Relaxed structures: Fm-3m SrTe(100) on Fm-3m CrN(100)

4 cells of SrTe(100) on 5 of CrN(100), with [001] along [01-3]; the film is strained by −0.1% and −3.5% in the plane and +0.7% along its normal. The learned potential PET-MAD placed the film on the substrate, for up to three pairs of terminations. DFT then relaxed up to 6 Å on each side of the interface, with the rest of the substrate held and the rest of the film rigid, and the same atoms of each slab alone.

The interface (110 Cr, 110 N, 24 Sr and 24 Te atoms), relaxed in r2SCAN+rVV10:
268
Lattice="2.9853 5.7655 0 -11.9412 5.7655 0 0 0 56" pbc="T T F"
Cr -2.985 1.839 7.593
Cr 0 1.839 7.593
N -4.478 3.28 7.593
N -1.493 3.28 7.593
N 1.493 3.28 7.593
Cr -8.956 4.721 7.593
Cr -5.971 4.721 7.593
Cr -2.985 4.721 7.593
Cr 0 4.721 7.593
N -10.449 6.163 7.593
N -7.463 6.163 7.593
N -4.478 6.163 7.593
N -1.493 6.163 7.593
N 1.493 6.163 7.593
Cr -8.956 7.604 7.593
Cr -5.971 7.604 7.593
Cr -2.985 7.604 7.593
N -7.463 9.046 7.593
N -4.478 9.046 7.593
Cr -8.956 10.487 7.593
N -2.985 1.943 9.665
N 0 1.943 9.665
Cr -4.478 3.385 9.665
Cr -1.493 3.385 9.665
Cr 1.493 3.385 9.665
N -8.956 4.826 9.665
N -5.971 4.826 9.665
N -2.985 4.826 9.665
N 0 4.826 9.665
Cr -10.449 6.267 9.665
Cr -7.463 6.267 9.665
Cr -4.478 6.267 9.665
Cr -1.493 6.267 9.665
Cr 1.493 6.267 9.665
N -8.956 7.709 9.665
N -5.971 7.709 9.665
N -2.985 7.709 9.665
Cr -7.463 9.15 9.665
Cr -4.478 9.15 9.665
N -8.956 10.591 9.665
Cr -2.985 2.048 11.738
Cr 0 2.048 11.738
N -4.478 3.489 11.738
N -1.493 3.489 11.738
N 1.493 3.489 11.738
Cr -8.956 4.93 11.738
Cr -5.971 4.93 11.738
Cr -2.985 4.93 11.738
Cr 0 4.93 11.738
N -10.449 6.372 11.738
N -7.463 6.372 11.738
N -4.478 6.372 11.738
N -1.493 6.372 11.738
N 1.493 6.372 11.738
Cr -8.956 7.813 11.738
Cr -5.971 7.813 11.738
Cr -2.985 7.813 11.738
N -7.463 9.254 11.738
N -4.478 9.254 11.738
Cr -8.956 10.696 11.738
N -2.985 2.152 13.81
N 0 2.152 13.81
Cr -4.478 3.593 13.81
Cr -1.493 3.593 13.81
Cr 1.493 3.593 13.81
N -8.956 5.035 13.81
N -5.971 5.035 13.81
N -2.985 5.035 13.81
N 0 5.035 13.81
Cr -10.449 6.476 13.81
Cr -7.463 6.476 13.81
Cr -4.478 6.476 13.81
Cr -1.493 6.476 13.81
Cr 1.493 6.476 13.81
N -8.956 7.918 13.81
N -5.971 7.918 13.81
N -2.985 7.918 13.81
Cr -7.463 9.359 13.81
Cr -4.478 9.359 13.81
N -8.956 10.8 13.81
N -1.493 0.815 15.882
Cr -2.985 2.256 15.882
Cr 0 2.256 15.882
N -7.463 3.698 15.882
N -4.478 3.698 15.882
N -1.493 3.698 15.882
N 1.493 3.698 15.882
Cr -8.956 5.139 15.882
Cr -5.971 5.139 15.882
Cr -2.985 5.139 15.882
Cr 0 5.139 15.882
N -10.449 6.58 15.882
N -7.463 6.58 15.882
N -4.478 6.58 15.882
N -1.493 6.58 15.882
Cr -8.956 8.022 15.882
Cr -5.971 8.022 15.882
Cr -2.985 8.022 15.882
N -7.463 9.463 15.882
Cr -8.956 10.905 15.882
Cr -1.493 0.919 17.955
N -2.985 2.361 17.955
N 0 2.361 17.955
Cr -7.463 3.802 17.955
Cr -4.478 3.802 17.955
Cr -1.493 3.802 17.955
Cr 1.493 3.802 17.955
N -8.956 5.244 17.955
N -5.971 5.244 17.955
N -2.985 5.244 17.955
N 0 5.244 17.955
Cr -10.449 6.685 17.955
Cr -7.463 6.685 17.955
Cr -4.478 6.685 17.955
Cr -1.493 6.685 17.955
N -8.956 8.126 17.955
N -5.971 8.126 17.955
N -2.985 8.126 17.955
Cr -7.463 9.568 17.955
N -8.956 11.009 17.955
N -1.493 1.024 20.027
Cr -2.985 2.465 20.027
Cr 0 2.465 20.027
N -7.463 3.906 20.027
N -4.478 3.906 20.027
N -1.493 3.906 20.027
N 1.493 3.906 20.027
Cr -8.956 5.348 20.027
Cr -5.971 5.348 20.027
Cr -2.985 5.348 20.027
Cr 0 5.348 20.027
N -10.449 6.789 20.027
N -7.463 6.789 20.027
N -4.478 6.789 20.027
N -1.493 6.789 20.027
Cr -8.956 8.231 20.027
Cr -5.971 8.231 20.027
Cr -2.985 8.231 20.027
N -7.463 9.672 20.027
Cr -8.956 11.113 20.027
Cr -1.493 1.128 22.099
N -2.985 2.57 22.099
N 0 2.57 22.099
Cr -7.463 4.011 22.099
Cr -4.478 4.011 22.099
Cr -1.493 4.011 22.099
Cr 1.493 4.011 22.099
N -8.956 5.452 22.099
N -5.971 5.452 22.099
N -2.985 5.452 22.099
N 0 5.452 22.099
Cr -10.449 6.894 22.099
Cr -7.463 6.894 22.099
Cr -4.478 6.894 22.099
Cr -1.493 6.894 22.099
N -8.956 8.335 22.099
N -5.971 8.335 22.099
N -2.985 8.335 22.099
Cr -7.463 9.776 22.099
N -8.956 11.218 22.099
Cr 0 2.682 24.14
N -4.478 4.115 24.117
N 1.493 4.118 24.14
Cr -5.971 5.565 24.14
N -10.449 6.998 24.117
N -4.477 7.001 24.14
Cr -2.989 8.444 24.149
Cr -8.96 11.326 24.149
N -1.496 1.234 24.166
Cr -2.985 2.673 24.163
N -7.466 4.116 24.166
N -1.497 4.118 24.154
Cr -8.956 5.556 24.163
Cr -2.985 5.562 24.154
Cr -0.003 5.554 24.181
N -7.468 7.001 24.154
N -1.494 7.001 24.178
Cr -8.956 8.445 24.154
Cr -5.974 8.437 24.181
N -7.464 9.884 24.179
Cr -1.511 1.351 26.249
N -0.011 2.766 26.203
Cr -7.481 4.234 26.249
Cr -4.478 4.237 26.175
Cr -1.489 4.236 26.241
Cr 1.492 4.244 26.221
N -5.981 5.649 26.203
N -2.979 5.655 26.247
Cr -10.449 7.119 26.175
Cr -7.459 7.119 26.241
Cr -4.478 7.127 26.221
N -8.951 8.538 26.247
N -2.988 8.528 26.242
N -8.958 11.411 26.242
N -2.99 2.764 26.274
N -8.96 5.647 26.274
N -0.004 5.664 26.273
Cr -1.492 7.103 26.273
N -5.975 8.547 26.273
Cr -7.462 9.986 26.273
Cr 0.021 2.927 28.125
N -4.516 4.335 28.142
Cr -5.95 5.811 28.125
N -10.489 7.217 28.142
Cr -0.027 0.048 28.198
Cr -5.998 2.931 28.199
N 1.515 4.31 28.225
Cr -3.009 5.717 28.232
N -4.459 7.193 28.225
Cr -8.98 8.6 28.232
N -1.478 1.485 28.333
Cr -3.024 2.945 28.299
N -1.479 4.315 28.281
N -7.445 4.368 28.333
Cr -8.995 5.828 28.299
N -7.453 7.197 28.282
Cr 0.021 5.767 28.378
N -1.534 7.204 28.398
Cr -5.95 8.649 28.378
N -7.501 10.086 28.398
Sr -2.152 7.057 31.143
Sr -8.122 9.94 31.143
Sr -0.868 2.584 31.176
Te -3.687 4.179 31.163
Sr -6.838 5.468 31.176
Te 0.679 5.464 31.233
Te -9.658 7.062 31.163
Te -5.291 8.347 31.233
Te -0.794 2.646 34.505
Sr -3.762 4.125 34.515
Te -6.764 5.529 34.505
Sr 0.672 5.543 34.525
Sr -9.733 7.008 34.515
Te -2.293 7.021 34.499
Sr -5.298 8.426 34.525
Te -8.264 9.904 34.499
Sr -0.836 2.682 37.856
Te -3.821 4.123 37.856
Sr -6.807 5.565 37.856
Te 0.657 5.565 37.856
Te -9.792 7.006 37.856
Sr -2.329 7.006 37.856
Te -5.314 8.447 37.856
Sr -8.299 9.889 37.856
Te -0.836 2.682 41.219
Sr -3.821 4.123 41.219
Te -6.807 5.565 41.219
Sr 0.657 5.565 41.219
Sr -9.792 7.006 41.219
Te -2.329 7.006 41.219
Sr -5.314 8.447 41.219
Te -8.299 9.889 41.219
Te -3.817 4.125 44.539
Te 0.661 5.566 44.539
Te -9.787 7.007 44.539
Te -5.31 8.449 44.539
Sr -0.83 2.682 44.584
Sr -6.801 5.564 44.584
Sr -2.323 7.006 44.584
Sr -8.293 9.889 44.584
Sr -3.815 4.123 47.809
Sr 0.663 5.564 47.809
Sr -9.786 7.005 47.809
Sr -5.308 8.447 47.809
Te -0.831 2.682 47.946
Te -6.801 5.565 47.946
Te -2.323 7.006 47.946
Te -8.294 9.889 47.946

The strained slab of Fm-3m SrTe(100) alone (24 Sr and 24 Te atoms), relaxed in r2SCAN+rVV10:
48
Lattice="2.9853 5.7655 0 -11.9412 5.7655 0 0 0 30.24" pbc="T T F"
Te -4.035 4.168 6.712
Te 0.443 5.609 6.712
Te -10.005 7.051 6.712
Te -5.527 8.492 6.712
Sr -1.048 2.726 6.849
Sr -7.019 5.608 6.849
Sr -2.541 7.05 6.849
Sr -8.512 9.932 6.849
Te -1.052 2.727 10.119
Sr -4.036 4.167 10.074
Te -7.022 5.61 10.119
Sr 0.442 5.609 10.074
Sr -10.007 7.05 10.074
Te -2.545 7.051 10.119
Sr -5.529 8.491 10.074
Te -8.515 9.934 10.119
Sr -1.054 2.727 13.438
Te -4.039 4.168 13.438
Sr -7.025 5.61 13.438
Te 0.439 5.61 13.438
Te -10.01 7.051 13.438
Sr -2.547 7.051 13.438
Te -5.532 8.493 13.438
Sr -8.517 9.934 13.438
Te -1.054 2.727 16.801
Sr -4.039 4.168 16.801
Te -7.025 5.61 16.801
Sr 0.439 5.61 16.801
Sr -10.01 7.051 16.801
Te -2.547 7.051 16.801
Sr -5.532 8.493 16.801
Te -8.517 9.934 16.801
Te -4.035 4.17 20.121
Te 0.443 5.611 20.121
Te -10.006 7.053 20.121
Te -5.528 8.494 20.121
Sr -1.048 2.727 20.166
Sr -7.019 5.61 20.166
Sr -2.541 7.051 20.166
Sr -8.511 9.934 20.166
Sr -4.033 4.168 23.391
Sr 0.445 5.609 23.391
Sr -10.004 7.051 23.391
Sr -5.526 8.492 23.391
Te -1.049 2.727 23.528
Te -7.019 5.61 23.528
Te -2.541 7.051 23.528
Te -8.512 9.934 23.528
